Relaxed point defects in AlGa4N5 (I-4)

Each is one defect in a periodic cell, named by the atoms that it adds and removes. Nearby atoms may have rearranged, and its site needn't be the most stable one. Unless it was free, the lattice is the bulk crystal's, which may come from another functional.

N in place of one Al atom (Al7Ga32N41, charge -3, atomic moments summing to 0.7 μB), loosely relaxed in r2SCAN+rVV10:
80
Lattice="-7.0562 7.0562 0 -7.0562 -7.0562 0 -7.0562 0 8.9276" pbc="T T T"
Ga -8.469 -2.779 0.006
Ga -11.34 -1.428 0.018
Ga -4.237 -1.388 0.008
Al -7.054 0.014 0.006
Ga -9.894 1.357 0.01
N -8.576 -6.29 1.067
N -7.013 -3.494 1.091
N -5.682 -0.661 1.104
N -8.427 0.663 1.109
N -9.903 4.882 1.135
N -9.872 -2.154 1.174
N -12.634 -0.756 1.167
N -11.225 2.137 1.187
N -4.283 2.199 1.167
N -7.08 3.487 1.163
Ga -7.742 -4.92 2.169
Ga -13.384 -2.099 2.21
Ga -6.345 -2.093 2.247
Ga -12.003 0.652 2.197
Ga -4.952 0.732 2.249
Al -10.556 3.51 2.242
Ga -9.133 6.319 2.17
Al -10.592 -3.513 2.251
Ga -9.167 -0.72 2.266
Ga -7.762 2.08 2.272
N -9.179 -4.2 3.291
N -3.504 0.003 3.31
N -13.432 1.361 3.332
N -11.943 4.212 3.296
N -11.965 -2.871 3.358
N -14.804 -1.395 3.369
N -7.724 -1.368 3.415
N -10.554 0.012 3.396
N -6.372 1.357 3.427
N -9.197 2.826 3.35
Ga -9.843 -5.629 4.426
Al -14.116 -0.011 4.421
Ga -12.681 2.786 4.408
Ga -11.278 5.651 4.435
Ga -12.696 -4.249 4.526
Ga -8.484 -2.806 4.504
Ga -11.276 -1.429 4.487
Al -7.056 -0.003 4.541
Ga -9.828 1.392 4.538
Ga -8.441 4.218 4.481
N -12.759 -0.683 5.521
N -5.638 -0.706 5.542
N -15.477 0.669 5.52
N -14.081 3.465 5.506
N -11.201 -4.915 5.57
N -14.128 -3.546 5.624
N -9.902 -2.13 5.637
N -8.409 0.68 5.644
N -11.271 2.158 5.603
N -9.893 4.923 5.572
Ga -11.945 -6.359 6.701
Al -10.571 -3.529 6.696
Ga -13.384 -2.13 6.699
Ga -16.193 -0.724 6.681
Ga -12.06 0.715 6.663
Ga -14.849 2.123 6.676
Al -10.595 3.57 6.659
Ga -13.382 4.9 6.676
Ga -9.055 -0.668 6.941
Ga -7.737 2.002 6.952
N -13.169 -5.507 7.741
N -14.821 5.292 7.688
N -11.916 -2.784 7.784
N -14.763 -1.356 7.842
N -17.595 -0.069 7.809
N -10.7 0.044 7.806
N -13.464 1.396 7.838
N -16.31 2.745 7.784
N -9.254 2.985 7.762
N -11.947 4.187 7.769
N -8.252 0.603 8.624
Ga -10.023 1.549 8.83
Ga -12.616 -4.234 8.922
Ga -12.748 2.854 8.917
Ga -15.529 4.165 8.916

Ga in place of one N atom (Al8Ga33N39, charge +2, atomic moments summing to 1.5 μB), loosely relaxed in r2SCAN+rVV10:
80
Lattice="-7.0562 7.0562 0 -7.0562 -7.0562 0 -7.0562 0 8.9276" pbc="T T T"
Ga -2.836 1.424 0.014
N -8.458 -6.4 1.094
Ga -7.045 -3.591 1.082
N -9.97 -2.096 1.15
N -12.768 -0.675 1.089
N -5.652 -0.661 1.07
N -8.399 0.668 1.087
N -11.198 2.089 1.135
N -4.211 2.174 1.142
N -7.055 3.526 1.113
N -9.898 4.878 1.136
Al -10.601 -3.511 2.228
Ga -13.41 -2.118 2.236
Ga -9.182 -0.68 2.233
Ga -11.999 0.684 2.23
Ga -4.926 0.77 2.243
Ga -7.762 2.114 2.233
Al -10.571 3.5 2.208
Ga -9.184 6.279 2.246
Ga -7.882 -5.238 2.509
Ga -6.248 -1.79 2.473
N -9.254 -4.213 3.35
N -11.964 -2.835 3.319
N -3.533 -0.011 3.345
N -9.211 2.834 3.312
N -11.967 4.191 3.296
N -14.801 -1.398 3.39
N -7.782 -1.317 3.434
N -10.587 0.002 3.351
N -6.368 1.387 3.387
N -13.385 1.295 3.454
Ga -9.916 -5.652 4.493
Ga -12.694 -4.22 4.464
Ga -8.473 -2.816 4.47
Ga -11.286 -1.418 4.466
Al -14.092 -0.074 4.516
Al -7.076 0.061 4.512
Ga -9.883 1.417 4.464
Ga -12.698 2.795 4.474
Ga -8.475 4.21 4.46
Ga -11.273 5.63 4.48
N -5.686 -0.71 5.514
N -15.488 0.695 5.514
N -11.28 -4.906 5.618
N -14.112 -3.529 5.59
N -9.88 -2.136 5.596
N -12.709 -0.711 5.577
N -8.454 0.71 5.572
N -11.272 2.143 5.605
N -14.11 3.525 5.558
N -9.899 4.89 5.605
Ga -11.989 -6.396 6.633
Al -10.525 -3.525 6.649
Ga -16.242 -0.676 6.625
Ga -13.385 -2.127 6.696
Ga -9.168 -0.705 6.696
Ga -11.994 0.702 6.695
Ga -14.8 2.102 6.677
Ga -7.769 2.122 6.696
Al -10.623 3.519 6.671
Ga -13.422 4.941 6.686
N -11.897 -2.835 7.731
N -13.422 -5.748 7.779
N -7.748 -1.385 7.838
N -14.799 -1.306 7.772
N -17.639 -0.008 7.788
N -10.577 0.008 7.822
N -13.414 1.385 7.833
N -16.241 2.828 7.759
N -9.22 2.852 7.778
N -11.975 4.22 7.766
Ga -12.399 -4.416 8.68
Ga -15.801 -2.599 8.718
Ga -18.431 -1.387 8.904
Ga -11.265 -1.428 8.92
Al -14.097 0.019 8.91
Al -7.072 -0.016 8.923
Ga -16.852 1.38 8.897
Ga -12.701 2.827 8.916
Ga -15.522 4.222 8.912

Ga in place of one N atom (Al8Ga33N39, charge +4), loosely relaxed in r2SCAN+rVV10:
80
Lattice="-7.0562 7.0562 0 -7.0562 -7.0562 0 -7.0562 0 8.9276" pbc="T T T"
N -5.637 -0.631 1.048
N -8.466 -6.437 1.06
N -12.729 -0.688 1.091
N -8.426 0.717 1.069
N -4.211 2.166 1.125
N -7.051 3.538 1.109
N -9.913 4.878 1.136
N -9.83 -2.166 1.181
N -11.286 2.144 1.169
Ga -8.128 -2.964 1.993
Al -10.711 -3.536 2.231
Ga -13.429 -2.109 2.236
Ga -9.215 -0.544 2.229
Ga -12.001 0.688 2.233
Ga -4.925 0.775 2.235
Ga -7.753 2.14 2.233
Al -10.549 3.507 2.237
Ga -9.2 6.263 2.245
Ga -7.832 -5.348 2.406
Ga -6.029 -1.855 2.371
N -9.183 -4.143 3.266
N -11.989 -2.831 3.331
N -7.753 -1.441 3.325
N -3.525 0.014 3.344
N -9.194 2.833 3.322
N -14.806 -1.377 3.389
N -10.601 0.008 3.366
N -13.393 1.337 3.425
N -6.372 1.368 3.368
N -11.898 4.202 3.363
Ga -9.904 -5.656 4.499
Ga -12.715 -4.238 4.465
Ga -11.305 -1.418 4.474
Al -14.099 -0.053 4.513
Al -7.049 0.021 4.473
Ga -9.878 1.431 4.475
Ga -12.693 2.812 4.484
Ga -8.473 4.225 4.467
Ga -11.247 5.663 4.527
Ga -8.485 -2.81 4.638
N -5.684 -0.688 5.541
N -15.483 0.718 5.522
N -8.439 0.658 5.526
N -11.272 -4.892 5.604
N -14.116 -3.536 5.588
N -9.927 -2.134 5.637
N -12.719 -0.699 5.568
N -11.283 2.135 5.598
N -14.09 3.527 5.599
N -9.877 4.907 5.636
Ga -16.235 -0.653 6.65
Al -10.627 3.51 6.649
Ga -12.003 -6.351 6.675
Al -10.583 -3.529 6.7
Ga -13.388 -2.119 6.671
Ga -9.163 -0.697 6.711
Ga -12.003 0.705 6.696
Ga -14.812 2.109 6.714
Ga -7.764 2.082 6.654
Ga -13.393 4.954 6.715
N -9.229 2.792 7.725
N -11.98 -2.842 7.797
N -7.738 -1.385 7.835
N -14.781 -1.326 7.799
N -17.639 0.009 7.812
N -10.58 0.007 7.806
N -13.421 1.383 7.837
N -16.264 2.85 7.77
N -11.943 4.214 7.784
N -13.454 -5.68 7.851
Ga -15.731 -2.714 8.563
Ga -12.538 -4.333 8.805
Ga -18.4 -1.393 8.89
Ga -11.257 -1.413 8.903
Al -14.107 0.031 8.918
Ga -16.915 1.436 8.906
Ga -9.898 1.408 8.922
Ga -12.71 2.824 8.91
Ga -15.525 4.233 8.918
Al -14.113 7.022 8.918

Ga in place of one N atom (Al8Ga33N39, charge -2), loosely relaxed in r2SCAN+rVV10:
80
Lattice="-7.0562 7.0562 0 -7.0562 -7.0562 0 -7.0562 0 8.9276" pbc="T T T"
Ga -4.238 -1.44 0.004
Al -7.01 -0.016 0.003
Al -0.044 0.005 0.001
Ga -2.826 1.424 0.002
Ga -7.046 -3.519 1.112
N -10.032 -2.06 1.139
N -12.798 -0.674 1.084
N -5.579 -0.55 1.088
N -1.472 0.55 1.085
N -8.367 0.666 1.087
N -11.132 2.049 1.137
N -4.197 2.212 1.138
N -7.055 3.525 1.111
N -9.912 4.839 1.139
Al -10.577 -3.487 2.224
Ga -13.417 -2.107 2.238
Ga -9.152 -0.711 2.22
Ga -12.018 0.704 2.22
Ga -4.9 0.791 2.248
Ga -7.752 2.101 2.239
Al -10.595 3.48 2.222
Ga -9.21 6.261 2.246
Ga -7.857 -5.127 2.338
Ga -6.256 -1.919 2.356
N -11.977 -2.831 3.322
N -10.585 -0.003 3.348
N -9.192 2.824 3.322
N -9.299 -4.227 3.379
N -14.818 -1.419 3.402
N -3.525 -0.001 3.368
N -6.348 1.414 3.403
N -11.866 4.223 3.383
N -7.764 -1.26 3.463
N -13.408 1.263 3.453
Ga -8.45 -2.808 4.397
Ga -12.717 2.802 4.398
Ga -9.9 -5.64 4.491
Ga -12.69 -4.208 4.491
Ga -11.286 -1.416 4.469
Al -14.108 -0.069 4.504
Al -7.06 0.066 4.509
Ga -9.882 1.408 4.469
Ga -8.482 4.202 4.49
Ga -11.267 5.637 4.49
N -5.675 -0.695 5.523
N -15.49 0.693 5.524
N -14.111 3.528 5.538
N -11.279 -4.91 5.629
N -14.113 -3.531 5.614
N -9.86 -2.145 5.572
N -12.725 -0.724 5.575
N -8.442 0.72 5.581
N -11.305 2.137 5.574
N -9.89 4.905 5.63
Al -10.517 -3.527 6.644
Al -10.651 3.519 6.645
Ga -11.999 -6.376 6.663
Ga -16.22 -0.688 6.663
Ga -9.173 -0.707 6.682
Ga -11.996 0.698 6.681
Ga -14.787 2.102 6.661
Ga -13.434 4.95 6.663
Ga -13.389 -2.135 6.752
Ga -7.779 2.131 6.757
N -11.845 -2.825 7.69
N -16.223 2.818 7.749
N -9.325 2.816 7.695
N -13.412 -5.778 7.772
N -7.756 -1.395 7.83
N -14.806 -1.292 7.772
N -17.636 -0.003 7.785
N -10.585 -0.007 7.802
N -13.411 1.387 7.829
N -12 4.231 7.75
Ga -12.505 -4.333 8.802
Ga -15.718 -2.74 8.807
Ga -18.431 -1.378 8.905
Ga -16.845 1.37 8.907
Ga -12.689 2.828 8.913
Ga -15.537 4.22 8.913

Ga in place of one N atom (Al8Ga33N39, charge +3, atomic moments summing to 0.7 μB), loosely relaxed in r2SCAN+rVV10:
80
Lattice="-7.0562 7.0562 0 -7.0562 -7.0562 0 -7.0562 0 8.9276" pbc="T T T"
Ga -2.818 1.424 0.007
Al -7.064 7.024 0.007
N -5.634 -0.614 1.036
N -8.459 -6.433 1.091
N -12.731 -0.693 1.093
N -8.436 0.711 1.064
N -4.211 2.174 1.123
N -7.056 3.536 1.111
N -9.915 4.885 1.142
N -9.855 -2.171 1.172
N -11.305 2.151 1.168
Ga -8.014 -3.032 1.916
Al -10.693 -3.528 2.236
Ga -13.432 -2.108 2.242
Ga -9.208 -0.595 2.205
Ga -11.996 0.678 2.241
Ga -4.922 0.787 2.229
Ga -7.76 2.13 2.227
Al -10.554 3.508 2.236
Ga -9.197 6.282 2.255
Ga -7.756 -5.288 2.406
Ga -6.011 -1.829 2.373
N -9.239 -4.165 3.304
N -11.998 -2.834 3.333
N -7.741 -1.457 3.301
N -3.542 0.009 3.349
N -9.199 2.829 3.318
N -14.813 -1.387 3.399
N -10.58 -0.005 3.357
N -6.377 1.365 3.365
N -11.898 4.203 3.364
N -13.361 1.286 3.47
Ga -9.915 -5.643 4.49
Ga -12.719 -4.24 4.468
Ga -11.301 -1.42 4.47
Al -14.105 -0.064 4.527
Al -7.054 0.011 4.464
Ga -9.88 1.422 4.47
Ga -12.694 2.8 4.482
Ga -8.482 4.22 4.471
Ga -11.256 5.665 4.531
Ga -8.496 -2.835 4.595
N -5.695 -0.687 5.544
N -15.498 0.724 5.518
N -8.438 0.654 5.522
N -11.291 -4.899 5.619
N -14.122 -3.538 5.59
N -9.92 -2.139 5.633
N -12.708 -0.701 5.571
N -11.271 2.141 5.602
N -14.097 3.528 5.589
N -9.888 4.91 5.632
Ga -16.254 -0.646 6.644
Ga -12.023 -6.347 6.693
Al -10.59 -3.532 6.7
Ga -13.391 -2.111 6.669
Ga -9.163 -0.702 6.707
Ga -11.998 0.711 6.696
Ga -14.82 2.11 6.706
Ga -7.776 2.083 6.66
Al -10.618 3.518 6.664
Ga -13.403 4.949 6.712
N -14.789 -1.277 7.741
N -9.226 2.811 7.727
N -11.98 -2.834 7.796
N -7.742 -1.384 7.841
N -17.656 0.009 7.814
N -10.569 0.018 7.81
N -13.42 1.394 7.832
N -16.27 2.849 7.773
N -11.954 4.216 7.778
N -13.471 -5.675 7.863
Ga -15.616 -2.713 8.59
Ga -12.595 -4.298 8.832
Ga -18.386 -1.411 8.902
Ga -11.252 -1.405 8.9
Al -14.115 0.035 8.901
Ga -16.934 1.435 8.907
Ga -12.708 2.829 8.909
Ga -15.53 4.233 8.922

Ga in place of one N atom (Al8Ga33N39, charge +1, atomic moments summing to 0.7 μB), loosely relaxed in r2SCAN+rVV10:
80
Lattice="-7.0562 7.0562 0 -7.0562 -7.0562 0 -7.0562 0 8.9276" pbc="T T T"
Ga -4.222 -1.434 0.008
Ga -2.824 1.432 0.016
N -8.433 -6.362 1.111
Ga -7.062 -3.554 1.082
N -9.937 -2.125 1.121
N -12.756 -0.679 1.082
N -5.68 -0.702 1.098
N -8.41 0.672 1.081
N -11.229 2.117 1.122
N -4.217 2.16 1.146
N -7.055 3.526 1.113
N -9.892 4.89 1.146
Al -10.59 -3.519 2.22
Ga -13.407 -2.114 2.233
Ga -9.173 -0.701 2.218
Ga -12.001 0.694 2.223
Ga -4.94 0.742 2.241
Ga -7.763 2.108 2.23
Al -10.575 3.509 2.215
Ga -9.171 6.31 2.244
Ga -7.812 -5.149 2.529
Ga -6.285 -1.889 2.515
N -11.961 -2.835 3.311
N -10.582 -0.003 3.334
N -3.532 -0.005 3.345
N -9.208 2.829 3.31
N -11.919 4.196 3.345
N -9.267 -4.213 3.364
N -14.8 -1.4 3.392
N -6.369 1.39 3.388
N -7.798 -1.296 3.462
N -13.362 1.271 3.483
Ga -9.917 -5.644 4.485
Ga -12.693 -4.218 4.464
Ga -8.481 -2.811 4.468
Ga -11.284 -1.416 4.459
Al -14.092 -0.076 4.521
Al -7.077 0.063 4.514
Ga -9.884 1.41 4.459
Ga -12.689 2.792 4.472
Ga -8.478 4.21 4.464
Ga -11.262 5.633 4.48
N -5.683 -0.71 5.509
N -15.492 0.704 5.508
N -11.283 -4.906 5.62
N -14.112 -3.53 5.592
N -9.884 -2.133 5.6
N -12.702 -0.714 5.576
N -8.459 0.707 5.573
N -11.274 2.132 5.604
N -14.111 3.526 5.557
N -9.894 4.896 5.613
Ga -11.992 -6.398 6.633
Ga -16.243 -0.665 6.625
Al -10.528 -3.524 6.65
Ga -13.383 -2.121 6.701
Ga -9.174 -0.703 6.703
Ga -11.991 0.697 6.701
Ga -14.799 2.1 6.678
Ga -7.782 2.118 6.701
Al -10.633 3.518 6.66
Ga -13.426 4.947 6.683
N -11.887 -2.826 7.72
N -14.802 -1.274 7.733
N -9.263 2.833 7.735
N -13.425 -5.772 7.753
N -7.751 -1.382 7.844
N -17.642 -0.004 7.787
N -10.58 0.003 7.839
N -13.413 1.38 7.84
N -16.24 2.831 7.76
N -11.982 4.219 7.761
Ga -12.479 -4.388 8.662
Ga -15.719 -2.648 8.67
Ga -18.405 -1.401 8.902
Al -14.104 0.003 8.914
Al -7.067 -0.006 8.926
Ga -16.876 1.391 8.9
Ga -12.698 2.824 8.917
Ga -15.526 4.226 8.916

Ga in place of one N atom (Al8Ga33N39, charge -1, atomic moments summing to 0.7 μB), loosely relaxed in r2SCAN+rVV10:
80
Lattice="-7.0562 7.0562 0 -7.0562 -7.0562 0 -7.0562 0 8.9276" pbc="T T T"
Al -0.046 0 0
Ga -7.049 -3.547 1.111
N -12.802 -0.668 1.09
N -5.567 -0.535 1.062
N -1.487 0.53 1.074
N -8.362 0.661 1.089
N -4.194 2.215 1.135
N -7.055 3.526 1.112
N -9.918 4.834 1.133
N -10.052 -2.046 1.159
N -11.112 2.034 1.154
Al -10.586 -3.487 2.232
Ga -13.42 -2.109 2.24
Ga -9.161 -0.697 2.23
Ga -12.013 0.693 2.233
Ga -4.896 0.802 2.246
Ga -7.752 2.105 2.238
Al -10.586 3.477 2.225
Ga -9.218 6.246 2.248
Ga -7.887 -5.186 2.321
Ga -6.226 -1.862 2.307
N -11.979 -2.832 3.327
N -9.192 2.827 3.325
N -11.909 4.221 3.348
N -9.281 -4.232 3.365
N -14.819 -1.413 3.4
N -7.744 -1.299 3.427
N -10.584 -0.002 3.362
N -3.531 -0.006 3.366
N -13.418 1.283 3.441
N -6.351 1.405 3.397
Ga -8.454 -2.817 4.41
Ga -12.715 2.802 4.416
Ga -9.9 -5.646 4.491
Ga -12.693 -4.214 4.487
Ga -11.289 -1.419 4.473
Al -14.111 -0.062 4.501
Al -7.057 0.05 4.496
Ga -9.88 1.414 4.473
Ga -8.48 4.207 4.486
Ga -11.28 5.634 4.488
N -5.679 -0.694 5.531
N -15.492 0.688 5.529
N -14.111 3.527 5.543
N -11.28 -4.911 5.625
N -14.114 -3.531 5.608
N -9.862 -2.148 5.576
N -12.729 -0.719 5.573
N -8.436 0.712 5.57
N -11.295 2.146 5.583
N -9.897 4.902 5.621
Al -10.523 -3.53 6.647
Ga -12.003 -6.369 6.668
Ga -13.392 -2.134 6.737
Ga -16.225 -0.694 6.662
Ga -9.167 -0.709 6.678
Ga -11.999 0.702 6.677
Ga -14.793 2.103 6.663
Ga -7.773 2.127 6.737
Al -10.635 3.523 6.659
Ga -13.429 4.945 6.669
N -11.865 -2.836 7.707
N -9.283 2.838 7.727
N -13.414 -5.739 7.801
N -7.753 -1.393 7.827
N -14.808 -1.313 7.789
N -17.639 -0.004 7.788
N -10.581 0.001 7.788
N -13.412 1.391 7.824
N -16.229 2.819 7.751
N -11.991 4.23 7.756
Ga -12.439 -4.348 8.835
Ga -15.764 -2.689 8.846
Ga -18.446 -1.371 8.907
Ga -11.275 -1.43 8.914
Al -14.066 -0.003 8.918
Ga -16.831 1.362 8.904
Ga -9.887 1.423 8.924
Ga -12.691 2.83 8.914
Ga -15.533 4.22 8.912

Al in place of one N atom (Al9Ga32N39, charge +2), loosely relaxed in r2SCAN+rVV10:
80
Lattice="-7.0562 7.0562 0 -7.0562 -7.0562 0 -7.0562 0 8.9276" pbc="T T T"
Ga -11.239 -1.441 -0.001
Ga -2.805 1.435 0.006
N -8.46 0.747 1.04
N -8.39 -6.349 1.089
N -12.694 -0.7 1.077
N -5.699 -0.74 1.083
N -4.242 2.114 1.136
N -11.388 2.218 1.101
N -7.053 3.544 1.101
N -9.896 4.913 1.14
N -9.799 -2.204 1.236
Al -10.779 -3.579 2.242
Ga -13.435 -2.089 2.225
Ga -9.252 -0.484 2.216
Ga -12.022 0.735 2.195
Ga -4.965 0.684 2.227
Ga -7.759 2.142 2.22
Al -10.568 3.52 2.207
Ga -9.165 6.338 2.227
Ga -7.675 -5.084 2.327
Al -8.401 -2.822 2.256
Ga -6.148 -2.13 2.309
N -9.262 -4.122 3.326
N -12.028 -2.83 3.34
N -3.524 0.015 3.332
N -9.207 2.835 3.299
N -14.809 -1.37 3.381
N -7.831 -1.405 3.366
N -10.633 0.048 3.353
N -13.379 1.337 3.44
N -6.389 1.354 3.359
N -11.874 4.189 3.377
Ga -9.899 -5.648 4.478
Ga -12.725 -4.261 4.472
Ga -11.312 -1.402 4.453
Al -14.114 -0.027 4.49
Al -7.066 -0.007 4.457
Ga -9.89 1.449 4.481
Ga -12.671 2.805 4.494
Ga -8.482 4.232 4.454
Ga -11.248 5.653 4.49
Ga -8.49 -2.812 4.723
N -12.714 -0.662 5.54
N -5.683 -0.711 5.514
N -8.456 0.647 5.51
N -15.498 0.707 5.525
N -11.275 -4.913 5.6
N -14.124 -3.536 5.576
N -9.947 -2.114 5.646
N -11.267 2.155 5.632
N -14.077 3.514 5.629
N -9.883 4.91 5.619
Ga -13.363 -2.088 6.642
Ga -7.765 2.049 6.643
Ga -11.993 -6.379 6.671
Al -10.594 -3.537 6.687
Ga -16.217 -0.699 6.681
Ga -9.177 -0.685 6.726
Ga -11.994 0.714 6.708
Ga -14.819 2.077 6.726
Al -10.576 3.531 6.693
Ga -13.368 4.959 6.731
N -11.926 -2.803 7.721
N -9.219 2.789 7.72
N -13.427 -5.752 7.772
N -7.74 -1.383 7.837
N -14.775 -1.33 7.77
N -17.629 -0.01 7.815
N -10.58 0.018 7.839
N -16.265 2.854 7.757
N -11.929 4.21 7.803
N -13.424 1.363 7.855
Ga -15.129 -3.016 8.609
Ga -12.829 -4.179 8.755
Ga -11.278 -1.43 8.901
Al -14.131 -0.012 8.916
Ga -16.999 1.474 8.89
Ga -12.71 2.812 8.907
Ga -15.535 4.239 8.911
Al -14.078 7.035 8.905

Al in place of one N atom (Al9Ga32N39, charge +4), loosely relaxed in r2SCAN+rVV10:
80
Lattice="-7.0562 7.0562 0 -7.0562 -7.0562 0 -7.0562 0 8.9276" pbc="T T T"
N -5.649 -0.658 1.044
N -8.453 -6.422 1.054
N -12.72 -0.689 1.09
N -8.424 0.733 1.054
N -4.229 2.135 1.119
N -7.049 3.542 1.104
N -9.906 4.889 1.135
N -9.818 -2.183 1.207
N -11.285 2.15 1.161
Al -10.773 -3.572 2.228
Al -8.366 -2.828 2.192
Ga -13.437 -2.102 2.233
Ga -9.236 -0.475 2.223
Ga -12.007 0.698 2.229
Ga -4.942 0.734 2.232
Ga -7.748 2.149 2.23
Al -10.543 3.512 2.231
Ga -9.188 6.287 2.24
Ga -7.769 -5.25 2.313
Ga -6.07 -1.972 2.28
N -9.182 -4.125 3.257
N -12.008 -2.835 3.338
N -7.766 -1.459 3.316
N -3.523 0.018 3.336
N -9.193 2.833 3.318
N -11.906 4.197 3.347
N -14.808 -1.374 3.385
N -10.612 0.019 3.374
N -13.399 1.355 3.411
N -6.379 1.357 3.363
Ga -9.896 -5.656 4.487
Ga -12.725 -4.253 4.469
Ga -11.313 -1.419 4.472
Al -14.11 -0.036 4.494
Al -7.048 0.005 4.465
Ga -9.877 1.442 4.485
Ga -12.682 2.811 4.483
Ga -8.474 4.23 4.462
Ga -11.257 5.662 4.501
Ga -8.48 -2.821 4.712
N -5.683 -0.696 5.536
N -15.488 0.715 5.525
N -8.438 0.65 5.52
N -11.271 -4.899 5.597
N -14.121 -3.537 5.585
N -9.94 -2.132 5.646
N -12.727 -0.689 5.555
N -11.275 2.144 5.609
N -14.072 3.518 5.618
N -9.886 4.909 5.62
Ga -11.997 -6.358 6.673
Al -10.596 -3.538 6.703
Ga -13.389 -2.113 6.662
Ga -16.235 -0.674 6.653
Ga -9.163 -0.693 6.716
Ga -12.003 0.706 6.691
Ga -14.815 2.095 6.72
Ga -7.76 2.074 6.65
Al -10.609 3.523 6.663
Ga -13.375 4.955 6.726
N -9.215 2.793 7.734
N -13.446 -5.684 7.842
N -11.983 -2.842 7.791
N -7.735 -1.385 7.832
N -14.783 -1.34 7.802
N -17.634 0 7.814
N -10.582 0.006 7.803
N -13.421 1.374 7.836
N -16.265 2.853 7.764
N -11.932 4.212 7.798
Ga -15.611 -2.779 8.63
Ga -12.57 -4.316 8.82
Ga -18.375 -1.402 8.905
Ga -11.256 -1.415 8.898
Al -14.106 0.02 8.911
Ga -16.927 1.444 8.893
Ga -9.895 1.405 8.917
Ga -12.716 2.817 8.903
Ga -15.526 4.236 8.914
Al -14.104 7.021 8.912

Al in place of one N atom (Al9Ga32N39, charge -2), loosely relaxed in r2SCAN+rVV10:
80
Lattice="-7.0562 7.0562 0 -7.0562 -7.0562 0 -7.0562 0 8.9276" pbc="T T T"
Ga -11.245 -1.435 0.042
Al -7.035 -0.046 0.01
Ga -2.797 1.467 0.025
Ga -5.749 -4.2 0.079
N -5.594 -0.624 1.049
N -1.398 0.572 1.023
N -12.739 -0.698 1.079
N -8.403 0.694 1.078
N -11.182 2.096 1.134
N -7.059 3.536 1.113
N -9.886 4.872 1.131
N -4.231 2.189 1.166
N -10.016 -2.074 1.394
Ga -7.433 -4.987 1.883
Ga -6.098 -2.373 1.899
Al -8.392 -2.845 2.168
Ga -13.466 -2.075 2.237
Ga -12.021 0.73 2.212
Ga -4.938 0.706 2.224
Ga -7.743 2.112 2.234
Al -10.541 3.483 2.212
Ga -9.181 6.334 2.212
Al -10.809 -3.496 2.315
Ga -9.275 -0.504 2.29
N -3.508 0.036 3.339
N -9.17 2.828 3.328
N -11.845 4.204 3.336
N -9.371 -3.999 3.403
N -12.116 -2.815 3.401
N -14.838 -1.373 3.397
N -7.938 -1.388 3.432
N -10.662 0.072 3.425
N -13.413 1.325 3.407
N -6.374 1.345 3.382
Ga -9.851 -5.578 4.417
Al -7.084 -0.058 4.429
Ga -12.718 2.832 4.395
Ga -11.266 5.644 4.436
Ga -12.737 -4.276 4.509
Ga -11.335 -1.396 4.494
Al -14.126 0.001 4.466
Ga -9.895 1.46 4.517
Ga -8.478 4.232 4.482
Ga -8.541 -2.772 4.681
N -5.675 -0.716 5.499
N -15.503 0.719 5.516
N -8.434 0.669 5.532
N -11.266 -4.927 5.603
N -14.128 -3.539 5.603
N -12.756 -0.663 5.565
N -11.312 2.186 5.614
N -14.099 3.529 5.593
N -9.895 4.921 5.613
N -9.979 -2.104 5.703
Ga -11.984 -6.387 6.671
Al -10.601 -3.557 6.707
Ga -13.368 -2.114 6.699
Ga -16.202 -0.703 6.676
Ga -9.178 -0.67 6.726
Ga -12.01 0.729 6.699
Ga -14.804 2.091 6.69
Ga -7.745 2.066 6.702
Al -10.59 3.542 6.683
Ga -13.37 4.947 6.694
N -11.921 -2.847 7.746
N -9.247 2.796 7.688
N -13.389 -5.764 7.776
N -7.734 -1.412 7.812
N -14.773 -1.326 7.763
N -17.618 -0.033 7.808
N -10.585 0.042 7.818
N -16.247 2.828 7.751
N -11.942 4.225 7.799
N -13.434 1.384 7.857
Ga -15.113 -3.046 8.765
Ga -11.264 -1.427 8.888
Ga -16.91 1.405 8.898
Ga -12.698 2.822 8.92
Ga -15.533 4.224 8.905
Al -14.095 7.025 8.886

Al in place of one N atom (Al9Ga32N39, charge +3, atomic moments summing to 0.6 μB), loosely relaxed in r2SCAN+rVV10:
80
Lattice="-7.0562 7.0562 0 -7.0562 -7.0562 0 -7.0562 0 8.9276" pbc="T T T"
N -8.446 0.741 1.043
N -8.42 -6.387 1.075
N -12.701 -0.698 1.08
N -5.676 -0.694 1.065
N -4.233 2.124 1.124
N -11.349 2.191 1.129
N -7.052 3.542 1.1
N -9.903 4.903 1.138
N -9.783 -2.207 1.205
Al -10.768 -3.576 2.227
Al -8.366 -2.84 2.228
Ga -13.434 -2.096 2.225
Ga -9.237 -0.489 2.212
Ga -12.012 0.715 2.209
Ga -4.951 0.713 2.23
Ga -7.754 2.145 2.222
Al -10.557 3.516 2.219
Ga -9.177 6.312 2.236
Ga -7.722 -5.176 2.329
Ga -6.099 -2.038 2.303
N -9.225 -4.127 3.294
N -12.013 -2.834 3.331
N -7.794 -1.433 3.339
N -3.524 0.018 3.336
N -9.201 2.832 3.306
N -14.807 -1.374 3.382
N -10.617 0.027 3.355
N -13.383 1.338 3.431
N -6.385 1.356 3.359
N -11.886 4.196 3.368
Ga -9.899 -5.65 4.486
Ga -12.725 -4.255 4.467
Ga -11.312 -1.412 4.458
Al -14.112 -0.036 4.495
Al -7.057 -0.001 4.46
Ga -9.884 1.442 4.477
Ga -12.677 2.808 4.489
Ga -8.479 4.23 4.456
Ga -11.251 5.662 4.501
Ga -8.488 -2.818 4.72
N -12.718 -0.679 5.546
N -5.684 -0.699 5.529
N -8.448 0.646 5.511
N -15.494 0.711 5.525
N -11.276 -4.903 5.601
N -14.122 -3.537 5.577
N -9.947 -2.124 5.648
N -11.27 2.148 5.619
N -14.075 3.517 5.623
N -9.883 4.91 5.619
Ga -7.766 2.063 6.641
Ga -12 -6.362 6.679
Al -10.603 -3.535 6.701
Ga -13.382 -2.1 6.651
Ga -16.228 -0.687 6.67
Ga -9.17 -0.689 6.721
Ga -11.999 0.709 6.697
Ga -14.82 2.088 6.723
Al -10.59 3.527 6.677
Ga -13.372 4.958 6.729
N -9.218 2.787 7.719
N -13.444 -5.708 7.812
N -11.966 -2.821 7.763
N -7.737 -1.383 7.835
N -14.78 -1.329 7.779
N -17.634 -0.001 7.815
N -10.582 0.011 7.82
N -13.423 1.37 7.843
N -16.27 2.856 7.762
N -11.93 4.21 7.798
Ga -15.36 -2.902 8.647
Ga -12.729 -4.231 8.812
Ga -18.327 -1.425 8.911
Ga -11.269 -1.42 8.901
Al -14.121 0.007 8.91
Ga -9.875 1.418 8.922
Ga -16.972 1.463 8.893
Ga -12.713 2.815 8.904
Ga -15.532 4.239 8.913
Al -14.09 7.028 8.91
